Relaxed structures from a DFT study of TaCl adsorbed on Si-terminated TaSi2(10-12)

They can include metastable forms and reference structures, such as a clean host or a free molecule. Learned potentials proposed many of the starting structures, and made any amorphous part.

A slab (ClSi60Ta28), relaxed in rev-vdW-DF2 with the first 45 atoms held:
89
Lattice="14.3049 0 0 -4.6427 10.6756 0 0 0 25" pbc="T T F"
Si 10.787 1.638 6
Si 6.519 2.264 6.038
Si -0.298 5.197 6
Si 9.74 5.822 6.038
Si 2.923 8.755 6
Si -1.344 9.381 6.038
Si 13.721 0.529 6.488
Si 2.636 4.087 6.488
Si 5.857 7.646 6.488
Ta 8.317 0.564 6.88
Si 4.068 1.101 6.86
Ta 11.538 4.123 6.88
Si 7.289 4.66 6.86
Ta 0.454 7.681 6.88
Si 10.509 8.218 6.86
Ta 0.257 3.004 7.31
Ta 3.478 6.563 7.31
Ta 6.698 10.121 7.31
Ta 1.67 0.107 7.74
Ta 4.891 3.665 7.74
Ta 8.112 7.224 7.74
Si 9.069 3.049 7.759
Si -2.015 6.607 7.759
Si 1.205 10.166 7.759
Si 12.182 1.921 8.132
Si 1.098 5.48 8.132
Si 4.319 9.038 8.132
Si 6.761 2.045 8.581
Si 2.493 2.671 8.62
Si 9.981 5.604 8.581
Si 5.714 6.229 8.62
Si -1.103 9.162 8.581
Si 8.935 9.788 8.62
Si 9.695 0.936 9.069
Si -1.389 4.494 9.069
Si 1.831 8.053 9.069
Si 0.042 1.508 9.442
Si 3.263 5.067 9.442
Si 6.483 8.625 9.442
Ta 4.291 0.971 9.461
Ta 7.512 4.53 9.461
Ta 10.733 8.088 9.461
Ta 10.536 3.411 9.891
Ta -0.548 6.97 9.891
Ta 2.672 10.528 9.891
Ta 11.953 0.485 10.295
Si 5.039 3.439 10.312
Ta 0.859 4.076 10.317
Si 8.27 6.996 10.31
Ta 4.085 7.645 10.319
Si -2.815 10.554 10.311
Si 8.161 2.312 10.698
Si 11.398 5.885 10.721
Si 0.32 9.438 10.706
Si 12.786 3.086 11.18
Si 1.694 6.652 11.183
Si 9.158 9.562 11.236
Si 4.902 10.173 11.171
Si 2.703 2.459 11.261
Si 5.92 6.017 11.262
Si 5.654 1.355 11.712
Si 8.883 4.915 11.709
Si -2.218 8.467 11.721
Ta 0.284 1.405 12.023
Si 10.347 1.888 11.953
Ta 3.509 4.971 12.028
Ta 6.746 8.526 12.016
Si -0.699 5.483 12.215
Si 2.543 9.05 12.252
Ta 3.329 0.227 12.385
Ta 6.542 3.788 12.402
Ta 9.757 7.345 12.394
Ta 0.039 8.029 12.849
Ta 7.944 0.945 12.886
Ta 11.116 4.413 12.854
Si 12.179 0.319 12.953
Si 1.13 3.853 12.952
Si 4.357 7.438 12.956
Si 4.154 2.674 13.245
Si 7.381 6.234 13.235
Si -3.733 9.794 13.229
Si 12.845 2.642 13.614
Si 1.698 6.231 13.593
Si -2.234 6.853 13.629
Si 5.129 9.934 13.598
Si 0.998 10.434 13.623
Si 8.725 3.338 13.712
Ta 10.53 1.725 14.51
Cl 10.784 1.409 16.776

A slab (ClSi60Ta28), relaxed in rev-vdW-DF2 with the first 45 atoms held:
89
Lattice="14.3049 0 0 -4.6427 10.6756 0 0 0 25" pbc="T T F"
Si 10.787 1.638 6
Si 6.519 2.264 6.038
Si -0.298 5.197 6
Si 9.74 5.822 6.038
Si 2.923 8.755 6
Si -1.344 9.381 6.038
Si 13.721 0.529 6.488
Si 2.636 4.087 6.488
Si 5.857 7.646 6.488
Ta 8.317 0.564 6.88
Si 4.068 1.101 6.86
Ta 11.538 4.123 6.88
Si 7.289 4.66 6.86
Ta 0.454 7.681 6.88
Si 10.509 8.218 6.86
Ta 0.257 3.004 7.31
Ta 3.478 6.563 7.31
Ta 6.698 10.121 7.31
Ta 1.67 0.107 7.74
Ta 4.891 3.665 7.74
Ta 8.112 7.224 7.74
Si 9.069 3.049 7.759
Si -2.015 6.607 7.759
Si 1.205 10.166 7.759
Si 12.182 1.921 8.132
Si 1.098 5.48 8.132
Si 4.319 9.038 8.132
Si 6.761 2.045 8.581
Si 2.493 2.671 8.62
Si 9.981 5.604 8.581
Si 5.714 6.229 8.62
Si -1.103 9.162 8.581
Si 8.935 9.788 8.62
Si 9.695 0.936 9.069
Si -1.389 4.494 9.069
Si 1.831 8.053 9.069
Si 0.042 1.508 9.442
Si 3.263 5.067 9.442
Si 6.483 8.625 9.442
Ta 4.291 0.971 9.461
Ta 7.512 4.53 9.461
Ta 10.733 8.088 9.461
Ta 10.536 3.411 9.891
Ta -0.548 6.97 9.891
Ta 2.672 10.528 9.891
Ta 11.946 0.507 10.328
Si 5.049 3.447 10.311
Ta 0.86 4.068 10.302
Si 8.262 6.998 10.307
Ta 4.076 7.626 10.295
Si -2.81 10.58 10.315
Si 8.179 2.326 10.698
Si 11.407 5.873 10.7
Si 0.32 9.434 10.697
Si 9.182 9.565 11.114
Si 12.786 3.06 11.185
Si 1.692 6.638 11.172
Si 4.914 10.176 11.167
Si 2.698 2.487 11.264
Si 5.922 6.029 11.27
Si -2.187 8.49 11.609
Si 5.668 1.369 11.707
Si 8.865 4.923 11.713
Ta 0.291 1.379 12.032
Ta 3.516 4.978 12.03
Ta 6.756 8.525 12.045
Si 10.351 1.938 12.17
Si -0.675 5.484 12.194
Si 2.534 9.026 12.208
Ta 3.369 0.249 12.345
Ta 6.548 3.795 12.379
Ta 9.774 7.336 12.38
Ta 7.918 0.906 12.838
Ta 11.131 4.439 12.819
Si 4.363 7.41 12.935
Ta 0.027 8.037 12.872
Si 12.178 0.293 13
Si 1.128 3.794 12.955
Si 4.157 2.662 13.234
Si 7.383 6.212 13.257
Si 9.598 9.724 13.443
Si 12.707 2.601 13.605
Si 8.868 3.316 13.624
Si 1.662 6.17 13.579
Si 4.967 9.813 13.584
Si 1.033 10.426 13.635
Si -2.316 6.673 13.749
Ta -2.353 9.134 14.177
Cl -2.083 9.872 16.335
